Relaxed structures from a DFT study of an ordered monolayer of the thiol C11H22S (R-SH → RS* + ½ H2, R = undec-10-enyl) on bare Cu(111)

They can include metastable forms, forms that only their symmetry keeps from distorting, and reference structures, such as a clean host or a free molecule. Many lattices were held, and may come from another functional. Learned potentials proposed many of the starting structures, and made any amorphous part.

A slab (22 C, 28 Cu, 42 H and 2 S atoms), relaxed in rev-vdW-DF2 with the first 14 atoms held:
94
Lattice="-6.2938 6.5407 0 -3.7763 -2.1802 0 0 0 42" pbc="T T F"
Cu -3.776 -0.727 1
Cu -1.259 -0.727 1
Cu -5.035 1.453 1
Cu -2.518 1.453 1
Cu -8.811 3.634 1
Cu -6.294 3.634 1
Cu -3.776 3.634 1
Cu -2.518 -1.453 3.055
Cu -6.294 0.727 3.055
Cu -3.776 0.727 3.055
Cu -1.259 0.727 3.055
Cu -7.553 2.907 3.055
Cu -5.035 2.907 3.055
Cu -6.294 5.087 3.055
Cu -5.035 -0.014 5.13
Cu -3.786 2.166 5.136
Cu -5.041 4.37 5.137
Cu -3.756 -2.166 5.156
Cu -2.515 0.005 5.152
Cu -6.281 2.195 5.168
Cu -7.549 4.336 5.171
Cu -5.057 1.428 7.25
Cu -2.552 1.456 7.211
Cu -3.778 3.608 7.155
Cu -7.543 5.818 7.159
Cu -3.723 -0.731 7.28
Cu -8.801 3.649 7.291
Cu -6.294 3.599 7.313
S -4.969 -0.084 9.082
S -5.401 4.597 9.175
H -7.537 5.699 9.663
H -4.132 2.087 9.855
C -6.768 5.195 10.277
C -4.506 1.187 10.364
H -6.494 1.953 10.698
H -7.221 4.284 10.701
H -3.33 -1.679 10.886
H -3.667 0.729 10.916
C -5.669 1.508 11.287
C -6.239 6.125 11.36
H -6.063 0.578 11.735
H -1.878 0.41 11.855
H -4.869 3.408 11.94
H -9.165 3.463 11.878
C -1.025 -0.058 12.383
C -5.232 2.47 12.398
H -7.711 5.555 12.84
H -4.364 2.035 12.932
H -7.202 3.217 12.89
H -3.961 -0.35 13.038
C -6.331 2.776 13.414
C -4.315 -1.297 13.486
H -6.693 1.83 13.86
H -3.433 -1.745 13.984
H -2.492 1.624 14.037
H -5.521 4.669 14.086
C -1.607 1.182 14.536
C -5.876 3.72 14.527
H -1.957 0.232 14.982
H -4.997 3.277 15.036
H -7.837 4.46 15.068
H -4.577 0.896 15.204
C -4.917 -0.059 15.647
C -6.956 4.013 15.568
H -7.309 3.059 16.004
H -4.03 -0.493 16.149
H -3.109 2.829 16.173
H -6.145 5.9 16.259
C -6.001 0.221 16.686
C -6.482 4.938 16.688
H -2.567 1.448 17.132
H -5.586 4.491 17.162
H -2.119 -0.847 17.326
H -5.185 2.11 17.36
C -5.569 1.171 17.802
C -7.531 5.192 17.769
H -7.535 1.953 18.154
H -7.896 4.225 18.158
H -4.725 0.732 18.368
H -4.194 -1.683 18.601
C -6.722 1.5 18.759
C -7.002 6.028 18.942
H -3.361 2.752 19.189
H -6.072 5.548 19.311
H -5.805 3.35 19.554
C -6.352 2.449 19.859
C -1.678 -0.41 20.081
H -5.355 -0.495 20.416
H -8.412 5.184 20.419
C -2.013 0.723 20.704
C -6.644 2.28 21.152
H -2.718 0.729 21.539
H -7.184 1.395 21.503
H -6.358 3.019 21.904

A slab (22 C, 28 Cu, 42 H and 2 S atoms), relaxed in rev-vdW-DF2 with the first 14 atoms held:
94
Lattice="-6.2938 6.5407 0 -3.7763 -2.1802 0 0 0 42" pbc="T T F"
Cu -3.776 -0.727 1
Cu -1.259 -0.727 1
Cu -5.035 1.453 1
Cu -2.518 1.453 1
Cu -8.811 3.634 1
Cu -6.294 3.634 1
Cu -3.776 3.634 1
Cu -2.518 -1.453 3.055
Cu -6.294 0.727 3.055
Cu -3.776 0.727 3.055
Cu -1.259 0.727 3.055
Cu -7.553 2.907 3.055
Cu -5.035 2.907 3.055
Cu -6.294 5.087 3.055
Cu -5.032 -0.016 5.128
Cu -3.785 2.162 5.137
Cu -5.04 4.366 5.139
Cu -2.512 0.004 5.152
Cu -6.281 2.19 5.167
Cu -7.546 4.333 5.171
Cu -10.046 4.371 5.153
Cu -5.052 1.42 7.247
Cu -2.549 1.456 7.217
Cu -3.776 3.604 7.156
Cu -7.537 5.81 7.157
Cu -3.717 -0.734 7.268
Cu -8.8 3.645 7.292
Cu -6.292 3.591 7.313
S -4.966 -0.147 9.078
S -5.402 4.59 9.176
H -7.561 5.642 9.675
H -4.23 2.076 9.814
C -4.534 1.157 10.336
C -6.783 5.145 10.284
H -6.552 1.815 10.726
H -7.219 4.219 10.693
H -3.392 -1.716 10.923
H -3.652 0.754 10.861
C -5.687 1.417 11.292
C -6.276 6.069 11.381
H -6.017 0.466 11.749
H -1.945 0.271 11.892
H -4.97 3.355 11.926
H -5.411 5.603 11.889
C -1.07 -0.163 12.412
C -5.276 2.401 12.392
H -4.377 2.012 12.909
H -7.274 3.047 12.915
H -7.717 5.432 12.865
H -4.084 -0.425 13.07
C -6.373 2.653 13.425
C -4.392 -1.389 13.517
H -6.68 1.69 13.877
H -3.486 -1.799 14.005
H -2.598 1.441 14.087
H -5.649 4.585 14.083
C -5.949 3.619 14.531
C -1.689 1.037 14.576
H -1.994 0.071 15.02
H -5.041 3.224 15.027
H -7.937 4.261 15.098
H -4.729 0.779 15.245
C -7.028 3.858 15.586
C -5.031 -0.189 15.688
H -7.329 2.887 16.025
H -4.124 -0.59 16.183
H -3.245 2.624 16.23
H -6.288 5.776 16.273
C -2.341 2.228 16.735
C -6.585 4.8 16.703
H -2.645 1.263 17.181
H -5.669 4.39 17.171
H -2.241 -1.045 17.354
H -5.356 1.96 17.407
C -5.71 1.01 17.849
C -7.638 5.013 17.789
H -3.921 3.911 18.216
H -7.977 4.031 18.166
H -4.851 0.595 18.41
H -0.567 0.326 18.642
C -6.866 1.302 18.814
C -7.13 5.847 18.972
H -3.476 2.542 19.243
H -6.19 5.385 19.337
H -5.977 3.164 19.613
C -6.516 2.257 19.915
C -1.81 -0.623 20.111
H -8.528 4.959 20.436
H -1.745 1.468 20.472
C -2.164 0.496 20.749
C -6.817 2.087 21.206
H -2.87 0.481 21.583
H -3.573 3.376 21.554
H -6.544 2.83 21.958

A slab (22 C, 28 Cu, 42 H and 2 S atoms), relaxed in rev-vdW-DF2 with the first 14 atoms held:
94
Lattice="-6.2938 6.5407 0 -3.7763 -2.1802 0 0 0 42" pbc="T T F"
Cu -3.776 -0.727 1
Cu -1.259 -0.727 1
Cu -5.035 1.453 1
Cu -2.518 1.453 1
Cu -8.811 3.634 1
Cu -6.294 3.634 1
Cu -3.776 3.634 1
Cu -2.518 -1.453 3.055
Cu -6.294 0.727 3.055
Cu -3.776 0.727 3.055
Cu -1.259 0.727 3.055
Cu -7.553 2.907 3.055
Cu -5.035 2.907 3.055
Cu -6.294 5.087 3.055
Cu -2.524 0.001 5.146
Cu -3.767 2.172 5.119
Cu -5.037 4.363 5.132
Cu -5.041 -0.017 5.158
Cu -6.263 2.189 5.177
Cu -7.551 4.331 5.16
Cu -10.053 4.369 5.163
Cu -7.58 5.797 7.149
Cu -5.003 1.447 7.236
Cu -3.736 3.625 7.152
Cu -3.818 -0.787 7.292
Cu -2.525 1.474 7.251
Cu -8.808 3.646 7.281
Cu -6.277 3.613 7.29
S -3.625 0.541 9.134
S -5.304 4.553 9.144
H -5.858 1.447 9.683
H -7.448 5.618 9.657
C -5.067 0.935 10.258
C -6.677 5.109 10.261
H -5.458 -0.049 10.566
H -7.123 4.182 10.657
H -3.33 -1.741 10.939
H -4.289 2.766 11.072
C -4.622 1.78 11.44
C -6.169 6.015 11.373
H -9.049 3.385 11.843
H -3.751 1.309 11.934
H -6.646 2.366 11.947
H -1.859 0.107 11.958
C -0.949 -0.3 12.441
C -5.753 1.959 12.46
H -6.054 0.969 12.854
H -7.539 5.264 12.868
H -4.029 -0.557 13.151
H -5.111 3.876 13.229
C -4.284 -1.549 13.569
C -5.372 2.876 13.622
H -9.641 4.606 14.018
H -4.451 2.494 14.105
H -2.506 1.159 14.208
H -7.401 3.373 14.193
C -1.565 0.79 14.662
C -6.471 3.013 14.676
H -1.806 -0.205 15.083
H -6.713 2.014 15.086
H -4.69 0.548 15.377
H -5.874 4.958 15.416
C -4.926 -0.45 15.793
C -6.1 3.953 15.822
H -3.984 -0.817 16.247
H -5.161 3.602 16.292
H -3.151 2.253 16.429
H -8.12 4.442 16.429
C -2.214 1.871 16.881
C -7.184 4.072 16.893
H -2.462 0.87 17.282
H -7.422 3.066 17.287
H -5.324 1.609 17.637
H -6.54 5.992 17.659
C -5.574 0.606 18.032
C -6.795 4.989 18.051
H -4.644 0.222 18.492
H -5.872 4.609 18.53
H -2.511 -1.023 18.628
H -3.796 3.317 18.644
C -2.875 2.919 19.118
C -7.891 5.122 19.117
H -3.137 1.923 19.517
H -8.157 4.125 19.513
H -0.953 0.517 19.988
H -5.988 2.673 19.979
C -6.241 1.638 20.246
C -1.206 -0.519 20.251
C -6.147 1.258 21.523
C -7.421 5.642 21.529
H -2.611 2.415 21.829
H -7.659 4.617 21.832
H -0.821 -0.204 22.314
H -5.83 1.952 22.304

A slab (11 C, 16 Cu, 21 H and 1 S atoms), relaxed in rev-vdW-DF2 with the first 8 atoms held:
49
Lattice="5.035 0 0 2.5175 4.3604 0 0 0 42" pbc="T T F"
Cu 2.518 1.453 1
Cu 5.035 1.453 1
Cu 3.776 3.634 1
Cu 6.294 3.634 1
Cu 1.259 0.727 3.055
Cu 3.776 0.727 3.055
Cu 2.518 2.907 3.055
Cu 5.035 2.907 3.055
Cu 0.006 0 5.127
Cu 6.279 2.171 5.12
Cu 5.023 4.351 5.118
Cu 3.785 2.184 5.181
Cu 2.495 1.441 7.139
Cu 6.268 3.613 7.131
Cu 5.006 1.445 7.301
Cu 3.784 3.608 7.308
S 0.489 0.274 9.202
H 2.604 1.493 9.444
C 1.745 1.288 10.112
H 6.299 2.258 10.326
H 5.251 4.027 11.144
C 2.24 0.626 11.389
H 4.062 1.78 11.405
H 1.388 0.389 12.052
C 3.227 1.558 12.097
H 2.729 2.53 12.288
H 4.301 0.052 13.228
C 3.784 1.015 13.411
H 5.583 2.217 13.385
H 2.951 0.784 14.104
C 4.747 1.996 14.077
H 4.227 2.963 14.232
H 0.793 0.542 15.263
C 5.308 1.509 15.412
H 2.077 2.698 15.363
H 4.473 1.295 16.106
C 6.269 2.506 16.055
H 5.757 3.481 16.177
H 3.624 3.156 17.243
H 2.251 1.055 17.305
C 1.782 2.054 17.409
C 2.809 3.035 17.986
H 5.987 1.93 18.128
H 2.353 4.034 18.104
H 3.714 1.538 19.341
C 3.395 2.589 19.292
H 0.721 0.053 20.368
C 3.548 3.363 20.37
H 3.994 2.983 21.291

A slab (11 C, 16 Cu, 21 H and 1 S atoms), relaxed in rev-vdW-DF2 with the first 8 atoms held:
49
Lattice="-2.5175 4.3604 0 -3.7763 -2.1802 0 0 0 42" pbc="T T F"
Cu -3.776 -0.727 1
Cu -1.259 -0.727 1
Cu -5.035 1.453 1
Cu -2.518 1.453 1
Cu -2.517 -1.454 3.055
Cu -3.776 0.727 3.055
Cu -1.259 0.727 3.055
Cu -2.517 2.907 3.055
Cu -3.769 -2.175 5.142
Cu -5.024 0.032 5.122
Cu -2.482 0.013 5.145
Cu -3.792 2.202 5.169
Cu -3.752 -0.671 7.144
Cu -2.49 1.474 7.151
Cu -1.257 -0.687 7.318
Cu -5.002 1.476 7.307
S -2.486 3.766 9.217
H -2.684 1.328 9.389
C -2.322 2.128 10.068
H -1.245 1.957 10.22
H -4.164 2.172 11.197
H -3.079 -0.113 11.391
C -3.08 2.054 11.385
H -2.778 2.89 12.044
C -2.791 0.714 12.07
H -1.697 0.612 12.21
H -4.585 0.62 13.287
H -3.446 -1.629 13.383
C -3.489 0.532 13.418
C -3.155 -0.809 14.07
H -3.199 1.357 14.099
H -2.057 -0.892 14.187
H -1.145 1.244 15.32
C -3.824 -1.028 15.428
H -2.539 3.353 15.351
C -5.999 1.977 16.045
H -3.52 -0.22 16.121
H -4.9 1.883 16.128
H -2.84 1.769 17.228
H -1.437 -0.346 17.347
C -2.855 3.911 17.416
C -2.51 2.524 17.973
H -3.781 -1.852 18.129
H -1.415 2.413 18.057
C -3.15 2.222 19.294
H -4.234 2.392 19.357
H -1.421 1.591 20.352
C -2.501 1.768 20.371
H -3.023 1.557 21.307

A slab (11 C, 20 Cu, 21 H and 1 S atoms), relaxed in rev-vdW-DF2 with the first 10 atoms held:
53
Lattice="-5.035 4.3604 0 -3.7763 -2.1802 0 0 0 42" pbc="T T F"
Cu -3.776 -0.727 1
Cu -1.259 -0.727 1
Cu -7.552 1.453 1
Cu -5.035 1.453 1
Cu -2.518 1.453 1
Cu -2.518 -1.453 3.055
Cu -6.294 0.727 3.055
Cu -3.776 0.727 3.055
Cu -1.259 0.727 3.055
Cu -5.035 2.907 3.055
Cu -2.511 -0.019 5.118
Cu -5.017 4.334 5.126
Cu -5.033 0.002 5.161
Cu -6.297 2.138 5.181
Cu -3.783 2.16 5.153
Cu -3.756 -0.75 7.196
Cu -1.266 -0.729 7.17
Cu -2.475 1.408 7.192
Cu -5.017 1.4 7.325
Cu -7.551 1.458 7.299
S -4.207 2.453 9.193
H -6.516 3.217 9.461
H -3.843 -1.295 9.947
C -5.64 3.164 10.135
C -0.316 0.162 10.75
H -2.386 0.781 10.848
H -5.874 2.411 10.906
H -8.241 2.281 11.409
H -4.754 0.58 11.503
C -1.527 0.67 11.537
C -5.054 -0.181 12.249
H -1.825 -0.092 12.284
H -3.337 2.643 12.319
H -4.193 -0.286 12.937
C -6.277 0.302 13.028
H -5.666 2.377 13.175
H -2.841 1.677 13.708
C -6.039 1.575 13.841
H -8.091 2.251 13.833
H -5.231 1.402 14.576
C -7.288 2.066 14.572
H -1.592 -0.241 14.736
H -4.057 -0.37 15.217
H -7.668 1.266 15.234
C -2.022 -1.024 15.39
C -3.31 -0.49 16.028
H -2.615 1.607 16.164
H -6.301 3.143 16.175
H -3.733 -1.235 16.725
C -3.144 0.825 16.727
C -3.594 1.109 17.953
H -3.45 2.095 18.401
H -4.124 0.362 18.551

A slab (11 C, 20 Cu, 21 H and 1 S atoms), relaxed in rev-vdW-DF2 with the first 10 atoms held:
53
Lattice="-5.035 4.3604 0 -3.7763 -2.1802 0 0 0 42" pbc="T T F"
Cu -3.776 -0.727 1
Cu -1.259 -0.727 1
Cu -7.552 1.453 1
Cu -5.035 1.453 1
Cu -2.518 1.453 1
Cu -2.518 -1.453 3.055
Cu -6.294 0.727 3.055
Cu -3.776 0.727 3.055
Cu -1.259 0.727 3.055
Cu -5.035 2.907 3.055
Cu -2.511 -0.017 5.113
Cu -3.783 2.166 5.145
Cu -5.015 4.327 5.135
Cu -5.032 -0.002 5.151
Cu -6.293 2.14 5.188
Cu -3.758 -0.762 7.189
Cu -1.273 -0.724 7.183
Cu -2.493 1.416 7.173
Cu -4.997 1.396 7.3
Cu -7.528 1.46 7.324
S -4.345 2.476 9.197
H -2.009 1.736 9.412
H -3.371 -0.325 9.904
C -2.88 1.769 10.095
C -3.133 0.403 10.707
H -1.049 -0.168 10.793
H -6.418 0.338 10.868
H -4.017 0.443 11.371
H -7.437 2.183 11.449
C -1.906 -0.077 11.488
H -1.622 0.691 12.234
C -7.157 2.948 12.198
H -5.089 2.333 12.273
H -2.988 -1.329 12.883
C -5.927 2.488 12.981
H -6.526 0.411 13.141
H -5.598 3.302 13.655
H -4.096 0.542 13.78
C -6.15 1.217 13.8
C -4.895 0.73 14.524
H -6.954 1.388 14.541
H -1.776 0.858 14.697
H -3.086 -1.193 15.17
H -4.509 1.532 15.181
C -5.121 -0.538 15.347
C -3.83 -1.071 15.983
H -5.874 -0.344 16.134
H -5.77 3.368 16.111
H -3.405 -0.327 16.679
C -5.257 4.154 16.683
C -4.832 3.876 17.919
H -4.979 2.889 18.364
H -8.098 2.447 18.528

A slab (11 C, 20 Cu, 21 H and 1 S atoms), relaxed in rev-vdW-DF2 with the first 10 atoms held:
53
Lattice="-5.035 4.3604 0 -3.7763 -2.1802 0 0 0 42" pbc="T T F"
Cu -3.776 -0.727 1
Cu -1.259 -0.727 1
Cu -7.552 1.453 1
Cu -5.035 1.453 1
Cu -2.518 1.453 1
Cu -2.518 -1.453 3.055
Cu -6.294 0.727 3.055
Cu -3.776 0.727 3.055
Cu -1.259 0.727 3.055
Cu -5.035 2.907 3.055
Cu -2.508 -0.019 5.12
Cu -3.78 2.164 5.145
Cu -5.017 4.327 5.125
Cu -5.029 -0.001 5.157
Cu -6.291 2.144 5.187
Cu -3.751 -0.758 7.188
Cu -1.271 -0.717 7.191
Cu -2.484 1.414 7.191
Cu -7.517 1.446 7.284
Cu -4.993 1.373 7.309
S -4.737 2.721 9.123
H -2.535 0.498 9.716
H -6.417 0.715 10.316
H -4.101 0.175 10.474
C -3.535 2.268 10.465
C -3.185 0.791 10.566
H -6.482 3.063 11.258
H -4.041 2.605 11.385
C -2.485 0.488 11.894
H -3.032 -1.602 11.973
H -1.571 1.107 11.98
C -2.12 -0.983 12.078
H -3.141 0.807 12.729
H -5.433 1.309 12.87
C -6.501 3.109 13.435
H -5.595 3.739 13.535
H -7.029 1.015 13.564
C -6.125 1.647 13.667
H -2.144 -0.918 14.245
H -4.401 -0.394 14.495
C -5.494 1.396 15.036
H -2.234 1.476 15.15
H -4.593 2.032 15.15
C -5.116 -0.064 15.273
H -6.193 1.729 15.827
H -8.446 2.21 16.134
C -4.507 -0.309 16.661
H -3.612 0.336 16.769
C -4.111 -1.738 16.874
H -5.22 0.004 17.446
C -0.772 -0.345 17.86
H -5.486 2.976 17.951
H -1.472 0.022 18.617
